Relaxed structures: P4/nmm LaOCl(001) on R-3m LaCuO2(01-12)

4 cells of LaOCl(001) on 3 of LaCuO2(01-12), with [110] along [01-1-1]; the film is strained by +4.4% and −0.9% in the plane and −1.7% along its normal. The learned potential PET-MAD placed the film on the substrate, for up to three pairs of terminations. DFT then relaxed up to 6 Å on each side of the interface, with the rest of the substrate held and the rest of the film rigid, and the same atoms of each slab alone.

The interface (24 Cl, 18 Cu, 42 La and 60 O atoms), relaxed in r2SCAN+rVV10:
144
Lattice="0 6.0539 0 -11.4957 0 0 0 0 50.4" pbc="T T F"
O -11.492 4.649 6.652
O -7.66 4.649 6.652
O -3.828 4.649 6.652
La -9.576 5.849 7.136
La -5.744 5.849 7.136
La -1.912 5.849 7.136
Cu -11.489 2.964 7.227
Cu -7.657 2.964 7.227
Cu -3.825 2.964 7.227
O -11.491 1.242 7.731
O -7.659 1.242 7.731
O -3.827 1.242 7.731
O -9.575 5.856 9.486
O -5.743 5.856 9.486
O -1.911 5.856 9.486
La -7.663 1.182 10.13
La -3.832 1.182 10.13
La 0 1.182 10.13
Cu -9.576 4.185 10.155
Cu -5.744 4.185 10.155
Cu -1.912 4.185 10.155
O -9.579 2.508 10.8
O -5.747 2.508 10.8
O -1.915 2.508 10.8
O -7.664 1.064 12.564
O -3.832 1.064 12.564
O 0 1.064 12.564
La -9.58 2.416 13.221
La -5.748 2.416 13.221
La -1.916 2.416 13.221
Cu -7.664 5.443 13.221
Cu -3.832 5.443 13.221
Cu 0 5.443 13.221
O -7.664 3.768 13.879
O -3.832 3.768 13.879
O 0 3.768 13.879
O -9.58 2.276 15.653
O -5.748 2.276 15.653
O -1.916 2.276 15.653
Cu -9.58 0.602 16.31
Cu -5.748 0.602 16.31
Cu -1.916 0.602 16.31
La -7.664 3.629 16.31
La -3.832 3.629 16.31
La 0 3.629 16.31
O -9.58 4.981 16.968
O -5.748 4.981 16.968
O -1.916 4.981 16.968
O -7.635 3.501 18.749
O -3.86 3.501 18.75
O -0.001 3.481 18.718
Cu 0.001 1.815 19.342
Cu -7.686 1.826 19.385
Cu -3.81 1.826 19.384
La -9.589 4.782 19.422
La -1.908 4.785 19.421
La -5.749 4.921 19.379
O -7.742 0.142 20.02
O -3.757 0.141 20.018
O -11.494 0.167 20.015
O -9.706 4.788 21.862
O -5.75 4.798 21.854
O -1.786 4.794 21.861
Cu -5.75 3.057 22.061
O -5.748 1.327 22.195
La -7.668 0.113 22.391
La -3.83 0.111 22.39
La 0 0.332 22.358
Cu -9.591 3.093 22.502
Cu -1.902 3.096 22.49
O -9.434 1.429 23.197
O -2.061 1.431 23.171
Cl -8.513 4.396 25.042
Cl -3.009 4.394 25.042
Cl -5.761 0.966 25.148
Cl -0.018 0.953 25.343
La -8.657 1.136 26.406
La -2.871 1.135 26.417
La -5.763 4.195 26.472
La -0.017 4.173 26.501
O -10.066 2.661 27.601
O -7.209 2.658 27.587
O -4.318 2.658 27.59
O -1.46 2.661 27.605
O -10.062 5.658 27.669
O -7.206 5.688 27.658
O -4.321 5.687 27.661
O -1.465 5.657 27.672
La -0.014 1.133 28.799
La -5.766 1.15 28.786
La -8.623 4.165 28.819
La -2.904 4.163 28.823
Cl -8.638 1.137 30.126
Cl -2.89 1.137 30.126
Cl -5.764 4.164 30.126
Cl -0.016 4.164 30.126
Cl -5.764 1.139 31.907
Cl -0.017 1.139 31.907
Cl -8.638 4.166 31.907
Cl -2.891 4.166 31.907
La -8.639 1.14 33.224
La -2.892 1.14 33.224
La -5.765 4.167 33.224
La -0.018 4.167 33.224
O -10.077 2.652 34.403
O -7.203 2.653 34.399
O -4.33 2.652 34.403
O -1.456 2.653 34.399
O -10.077 5.68 34.399
O -7.203 5.679 34.403
O -4.33 5.68 34.399
O -1.456 5.679 34.403
La -5.765 1.141 35.577
La -0.017 1.141 35.577
La -8.639 4.168 35.577
La -2.891 4.168 35.577
Cl -8.638 1.137 36.895
Cl -2.89 1.137 36.895
Cl -5.764 4.164 36.895
Cl -0.016 4.164 36.895
Cl -5.764 1.139 38.676
Cl -0.017 1.139 38.676
Cl -8.638 4.166 38.676
Cl -2.891 4.166 38.676
La -8.636 1.143 40.017
La -2.889 1.143 40.017
La -5.763 4.17 40.017
La -0.015 4.17 40.017
O -10.07 2.653 41.186
O -7.198 2.655 41.186
O -4.322 2.653 41.186
O -1.45 2.655 41.186
O -10.072 5.682 41.186
O -7.196 5.68 41.186
O -4.324 5.682 41.186
O -1.448 5.68 41.186
La -5.761 1.142 42.362
La -0.014 1.142 42.362
La -8.635 4.169 42.362
La -2.888 4.169 42.362
Cl -8.634 1.14 43.76
Cl -2.886 1.14 43.76
Cl -5.76 4.167 43.76
Cl -0.012 4.167 43.76

The strained slab of P4/nmm LaOCl(001) alone (24 Cl, 24 La and 24 O atoms), relaxed in r2SCAN+rVV10:
72
Lattice="0 6.0539 0 -11.4957 0 0 0 0 32" pbc="T T F"
Cl -5.762 1.122 6.667
Cl -0.014 1.116 6.667
Cl -8.635 4.145 6.667
Cl -2.889 4.142 6.667
La -8.636 1.123 8.048
La -2.889 1.124 8.048
La -5.762 4.149 8.048
La -0.014 4.151 8.048
O -10.073 2.635 9.226
O -7.199 2.635 9.227
O -4.325 2.635 9.227
O -1.452 2.635 9.226
O -10.073 5.662 9.226
O -7.199 5.662 9.226
O -4.325 5.662 9.226
O -1.451 5.662 9.226
La -5.763 1.121 10.403
La -0.015 1.122 10.403
La -8.636 4.149 10.403
La -2.889 4.15 10.403
Cl -8.637 1.119 11.726
Cl -2.889 1.119 11.726
Cl -5.763 4.146 11.726
Cl -0.015 4.146 11.726
Cl -5.763 1.121 13.507
Cl -0.016 1.121 13.507
Cl -8.637 4.148 13.507
Cl -2.89 4.148 13.507
La -8.638 1.122 14.824
La -2.891 1.122 14.824
La -5.765 4.149 14.824
La -0.017 4.149 14.824
O -10.076 2.634 16.003
O -7.203 2.635 15.999
O -4.329 2.634 16.003
O -1.455 2.635 15.999
O -10.076 5.662 15.999
O -7.203 5.661 16.003
O -4.329 5.662 15.999
O -1.455 5.661 16.003
La -5.764 1.123 17.177
La -0.016 1.123 17.177
La -8.638 4.15 17.177
La -2.89 4.15 17.177
Cl -8.637 1.119 18.495
Cl -2.889 1.119 18.495
Cl -5.763 4.146 18.495
Cl -0.015 4.146 18.495
Cl -5.763 1.121 20.276
Cl -0.016 1.121 20.276
Cl -8.637 4.148 20.276
Cl -2.89 4.148 20.276
La -8.636 1.126 21.617
La -2.888 1.126 21.617
La -5.762 4.153 21.617
La -0.014 4.153 21.617
O -10.069 2.636 22.787
O -7.197 2.637 22.786
O -4.321 2.636 22.787
O -1.449 2.637 22.786
O -10.071 5.664 22.786
O -7.195 5.663 22.787
O -4.323 5.664 22.786
O -1.447 5.663 22.787
La -5.761 1.125 23.962
La -0.013 1.125 23.962
La -8.634 4.152 23.962
La -2.887 4.152 23.962
Cl -8.633 1.122 25.36
Cl -2.885 1.122 25.36
Cl -5.759 4.149 25.36
Cl -0.011 4.149 25.36
